Relaxed surfaces of SiC (P63mc)

Miller indices refer to the conventional cell with roughly a = 3.1 Å, c = 15.1 Å. A slab's termination, or an adsorbate's site, needn't be the most stable one. Unless it was free, the lattice is the bulk crystal's, which may come from another functional.

A (11-20) slab (30 C and 30 Si atoms), relaxed in r2SCAN:
60
Lattice="5.3321 0 0 0 15.1058 0 0 0 19.877" pbc="T T F"
C 1.77 0.677 6.839
C 3.562 8.23 6.839
C 3.556 3.172 6.854
C 5.301 5.73 6.918
C 1.776 10.725 6.854
C 0.031 13.283 6.918
Si 1.975 2.41 7.091
Si 3.735 4.915 7.078
Si 5.14 7.465 7.102
Si 3.358 9.963 7.091
Si 1.597 12.468 7.078
Si 0.192 15.018 7.102
Si 2.653 0.014 8.336
Si 4.455 2.53 8.344
Si 2.679 7.567 8.336
Si 0.878 10.083 8.344
C 4.421 0.652 8.385
C 0.885 3.177 8.378
Si 0.904 5.057 8.362
C 2.663 5.682 8.379
C 0.912 8.205 8.385
C 4.447 10.73 8.378
Si 4.428 12.61 8.362
C 2.669 13.235 8.379
Si 5.329 0.002 9.938
C 1.787 0.623 9.938
Si 1.8 2.517 9.938
C 3.588 3.138 9.938
Si 3.584 5.031 9.938
C 0.034 5.659 9.938
Si 0.003 7.555 9.938
C 3.545 8.176 9.938
Si 3.532 10.069 9.938
C 1.744 10.691 9.938
Si 1.748 12.584 9.938
C 5.298 13.212 9.938
Si 2.653 0.014 11.541
C 4.421 0.652 11.492
Si 4.455 2.53 11.533
C 0.885 3.177 11.499
Si 0.904 5.057 11.515
C 2.663 5.682 11.498
Si 2.679 7.567 11.541
C 0.912 8.205 11.492
Si 0.878 10.083 11.533
C 4.447 10.73 11.499
Si 4.428 12.61 11.515
C 2.669 13.235 11.498
Si 1.975 2.41 12.786
Si 3.735 4.915 12.799
Si 5.14 7.465 12.775
Si 3.358 9.963 12.786
Si 1.597 12.468 12.799
Si 0.192 15.018 12.775
C 1.77 0.677 13.038
C 3.556 3.172 13.023
C 5.301 5.73 12.959
C 3.562 8.23 13.038
C 1.776 10.725 13.023
C 0.031 13.283 12.959

A (11-20) slab with H added as an adsorbate (30 C, 1 H and 30 Si atoms, net moment 1 μB), relaxed in r2SCAN with the first 36 atoms held:
61
Lattice="5.3321 0 0 0 15.1058 0 0 0 19.877" pbc="T T F"
C 1.77 0.677 5.589
C 3.556 3.172 5.604
C 3.562 8.23 5.589
C 1.776 10.725 5.604
C 5.301 5.73 5.668
C 0.031 13.283 5.668
Si 1.975 2.41 5.841
Si 3.735 4.915 5.828
Si 3.358 9.963 5.841
Si 1.597 12.468 5.828
Si 5.14 7.465 5.852
Si 0.192 15.018 5.852
Si 2.653 0.014 7.086
C 4.421 0.652 7.135
Si 4.455 2.53 7.094
C 0.885 3.177 7.128
Si 0.904 5.057 7.112
C 2.663 5.682 7.129
Si 2.679 7.567 7.086
C 0.912 8.205 7.135
Si 0.878 10.083 7.094
C 4.447 10.73 7.128
Si 4.428 12.61 7.112
C 2.669 13.235 7.129
Si 5.329 0.002 8.688
C 1.787 0.623 8.688
Si 1.8 2.517 8.688
C 3.588 3.138 8.688
Si 3.584 5.031 8.688
C 0.034 5.659 8.688
Si 0.003 7.555 8.688
C 3.545 8.176 8.688
Si 3.532 10.069 8.688
C 1.744 10.691 8.688
Si 1.748 12.584 8.688
C 5.298 13.212 8.688
Si 4.467 2.523 10.225
C 0.9 3.165 10.225
C 2.668 5.666 10.243
C 0.921 8.198 10.24
C 4.449 10.719 10.246
C 2.67 13.233 10.244
Si 2.641 0.023 10.304
C 4.42 0.652 10.261
Si 0.902 5.035 10.258
Si 2.688 7.564 10.285
Si 0.883 10.08 10.281
Si 4.427 12.602 10.264
Si 5.158 7.47 11.529
Si 3.362 9.956 11.534
Si 1.599 12.46 11.544
Si 0.212 14.989 11.531
Si 3.748 4.978 11.555
C 5.331 5.73 11.727
C 0.024 13.252 11.712
C 1.771 0.66 11.798
Si 1.794 2.46 11.751
C 3.533 3.192 11.789
C 3.572 8.217 11.787
C 1.782 10.714 11.772
H 4.091 2.83 12.659

A (11-20) slab with H added as an adsorbate (30 C, 1 H and 30 Si atoms, net moment 1 μB), relaxed in r2SCAN with the first 36 atoms held:
61
Lattice="5.3321 0 0 0 15.1058 0 0 0 19.877" pbc="T T F"
C 1.77 0.677 5.589
C 3.556 3.172 5.604
C 3.562 8.23 5.589
C 1.776 10.725 5.604
C 5.301 5.73 5.668
C 0.031 13.283 5.668
Si 1.975 2.41 5.841
Si 3.735 4.915 5.828
Si 3.358 9.963 5.841
Si 1.597 12.468 5.828
Si 5.14 7.465 5.852
Si 0.192 15.018 5.852
Si 2.653 0.014 7.086
C 4.421 0.652 7.135
Si 4.455 2.53 7.094
C 0.885 3.177 7.128
Si 0.904 5.057 7.112
C 2.663 5.682 7.129
Si 2.679 7.567 7.086
C 0.912 8.205 7.135
Si 0.878 10.083 7.094
C 4.447 10.73 7.128
Si 4.428 12.61 7.112
C 2.669 13.235 7.129
Si 5.329 0.002 8.688
C 1.787 0.623 8.688
Si 1.8 2.517 8.688
C 3.588 3.138 8.688
Si 3.584 5.031 8.688
C 0.034 5.659 8.688
Si 0.003 7.555 8.688
C 3.545 8.176 8.688
Si 3.532 10.069 8.688
C 1.744 10.691 8.688
Si 1.748 12.584 8.688
C 5.298 13.212 8.688
C 4.42 0.653 10.247
Si 0.915 5.056 10.221
C 2.675 5.696 10.24
C 0.908 8.182 10.224
C 4.444 10.721 10.245
C 2.669 13.229 10.249
Si 2.653 0.004 10.289
Si 4.456 2.529 10.283
C 0.891 3.179 10.254
Si 2.689 7.592 10.289
Si 0.875 10.064 10.275
Si 4.427 12.597 10.263
Si 1.974 2.392 11.537
Si 3.709 4.9 11.516
Si 3.357 9.943 11.539
Si 1.595 12.448 11.549
Si 0.191 15.003 11.522
Si 5.275 7.586 11.736
C 0.03 13.273 11.705
C 1.767 0.665 11.788
C 3.551 3.169 11.791
C 5.33 5.691 11.756
C 3.585 8.211 11.767
C 1.771 10.709 11.767
H 0.488 5.27 12.639

A (11-20) slab with H added as an adsorbate (30 C, 1 H and 30 Si atoms, net moment 1 μB), relaxed in r2SCAN with the first 36 atoms held:
61
Lattice="5.3321 0 0 0 15.1058 0 0 0 19.877" pbc="T T F"
C 1.77 0.677 5.589
C 3.556 3.172 5.604
C 3.562 8.23 5.589
C 1.776 10.725 5.604
C 5.301 5.73 5.668
C 0.031 13.283 5.668
Si 1.975 2.41 5.841
Si 3.735 4.915 5.828
Si 3.358 9.963 5.841
Si 1.597 12.468 5.828
Si 5.14 7.465 5.852
Si 0.192 15.018 5.852
Si 2.653 0.014 7.086
C 4.421 0.652 7.135
Si 4.455 2.53 7.094
C 0.885 3.177 7.128
Si 0.904 5.057 7.112
C 2.663 5.682 7.129
Si 2.679 7.567 7.086
C 0.912 8.205 7.135
Si 0.878 10.083 7.094
C 4.447 10.73 7.128
Si 4.428 12.61 7.112
C 2.669 13.235 7.129
Si 5.329 0.002 8.688
C 1.787 0.623 8.688
Si 1.8 2.517 8.688
C 3.588 3.138 8.688
Si 3.584 5.031 8.688
C 0.034 5.659 8.688
Si 0.003 7.555 8.688
C 3.545 8.176 8.688
Si 3.532 10.069 8.688
C 1.744 10.691 8.688
Si 1.748 12.584 8.688
C 5.298 13.212 8.688
C 4.411 0.649 10.232
C 0.883 3.174 10.246
C 0.907 8.209 10.249
Si 0.867 10.085 10.234
C 4.454 10.735 10.236
C 2.656 13.206 10.231
Si 4.453 2.518 10.28
Si 0.903 5.046 10.26
C 2.66 5.682 10.251
Si 2.672 7.562 10.288
Si 4.431 12.638 10.275
Si 2.648 15.097 10.287
Si 1.967 2.392 11.532
Si 3.73 4.897 11.548
Si 5.138 7.449 11.525
Si 3.414 9.951 11.523
Si 0.152 15.009 11.548
C 1.841 10.789 11.648
C 5.296 5.721 11.701
C 0.029 13.277 11.698
C 1.746 0.669 11.767
C 3.55 3.162 11.769
C 3.561 8.225 11.799
Si 1.727 12.646 11.831
H 2.472 13.046 13.04

A (11-20) slab (30 C and 30 Si atoms), relaxed in HSE06+D4 with the first 36 atoms held:
60
Lattice="5.3321 0 0 0 15.1058 0 0 0 19.877" pbc="T T F"
C 1.77 0.677 5.589
C 3.556 3.172 5.604
C 3.562 8.23 5.589
C 1.776 10.725 5.604
C 5.301 5.73 5.668
C 0.031 13.283 5.668
Si 1.975 2.41 5.841
Si 3.735 4.915 5.828
Si 3.358 9.963 5.841
Si 1.597 12.468 5.828
Si 5.14 7.465 5.852
Si 0.192 15.018 5.852
Si 2.653 0.014 7.086
C 4.421 0.652 7.135
Si 4.455 2.53 7.094
C 0.885 3.177 7.128
Si 0.904 5.057 7.112
C 2.663 5.682 7.129
Si 2.679 7.567 7.086
C 0.912 8.205 7.135
Si 0.878 10.083 7.094
C 4.447 10.73 7.128
Si 4.428 12.61 7.112
C 2.669 13.235 7.129
Si 5.329 0.002 8.688
C 1.787 0.623 8.688
Si 1.8 2.517 8.688
C 3.588 3.138 8.688
Si 3.584 5.031 8.688
C 0.034 5.659 8.688
Si 0.003 7.555 8.688
C 3.545 8.176 8.688
Si 3.532 10.069 8.688
C 1.744 10.691 8.688
Si 1.748 12.584 8.688
C 5.298 13.212 8.688
C 4.421 0.653 10.229
C 0.882 3.18 10.236
Si 0.902 5.058 10.25
C 2.656 5.684 10.233
C 0.911 8.206 10.229
C 4.45 10.733 10.236
Si 4.43 12.611 10.25
C 2.676 13.236 10.233
Si 2.659 0.012 10.272
Si 4.458 2.528 10.266
Si 2.673 7.565 10.272
Si 0.874 10.081 10.266
Si 1.978 2.408 11.501
Si 3.735 4.913 11.513
Si 5.128 7.461 11.488
Si 3.354 9.961 11.501
Si 1.597 12.466 11.513
Si 0.204 15.014 11.488
C 3.551 3.175 11.743
C 5.294 5.731 11.684
C 1.781 10.728 11.743
C 0.038 13.284 11.684
C 1.771 0.68 11.758
C 3.561 8.233 11.758

A (11-20) slab with H added as an adsorbate (30 C, 1 H and 30 Si atoms, net moment 1 μB), relaxed in HSE06+D4 with the first 36 atoms held:
61
Lattice="5.3321 0 0 0 15.1058 0 0 0 19.877" pbc="T T F"
C 1.77 0.677 5.589
C 3.556 3.172 5.604
C 3.562 8.23 5.589
C 1.776 10.725 5.604
C 5.301 5.73 5.668
C 0.031 13.283 5.668
Si 1.975 2.41 5.841
Si 3.735 4.915 5.828
Si 3.358 9.963 5.841
Si 1.597 12.468 5.828
Si 5.14 7.465 5.852
Si 0.192 15.018 5.852
Si 2.653 0.014 7.086
C 4.421 0.652 7.135
Si 4.455 2.53 7.094
C 0.885 3.177 7.128
Si 0.904 5.057 7.112
C 2.663 5.682 7.129
Si 2.679 7.567 7.086
C 0.912 8.205 7.135
Si 0.878 10.083 7.094
C 4.447 10.73 7.128
Si 4.428 12.61 7.112
C 2.669 13.235 7.129
Si 5.329 0.002 8.688
C 1.787 0.623 8.688
Si 1.8 2.517 8.688
C 3.588 3.138 8.688
Si 3.584 5.031 8.688
C 0.034 5.659 8.688
Si 0.003 7.555 8.688
C 3.545 8.176 8.688
Si 3.532 10.069 8.688
C 1.744 10.691 8.688
Si 1.748 12.584 8.688
C 5.298 13.212 8.688
C 4.421 0.651 10.246
Si 4.474 2.518 10.209
C 0.9 3.168 10.212
Si 0.9 5.034 10.242
C 2.66 5.667 10.228
C 0.921 8.2 10.226
C 4.453 10.721 10.232
Si 4.428 12.603 10.248
C 2.678 13.233 10.229
Si 2.646 0.021 10.286
Si 2.683 7.562 10.268
Si 0.881 10.079 10.264
Si 3.75 4.972 11.512
Si 5.145 7.467 11.49
Si 3.36 9.955 11.5
Si 1.598 12.457 11.507
Si 0.224 14.985 11.497
Si 1.795 2.46 11.733
C 5.321 5.733 11.701
C 1.787 10.716 11.743
C 0.032 13.252 11.687
C 1.772 0.661 11.77
C 3.537 3.193 11.758
C 3.57 8.22 11.758
H 4.101 2.859 12.634
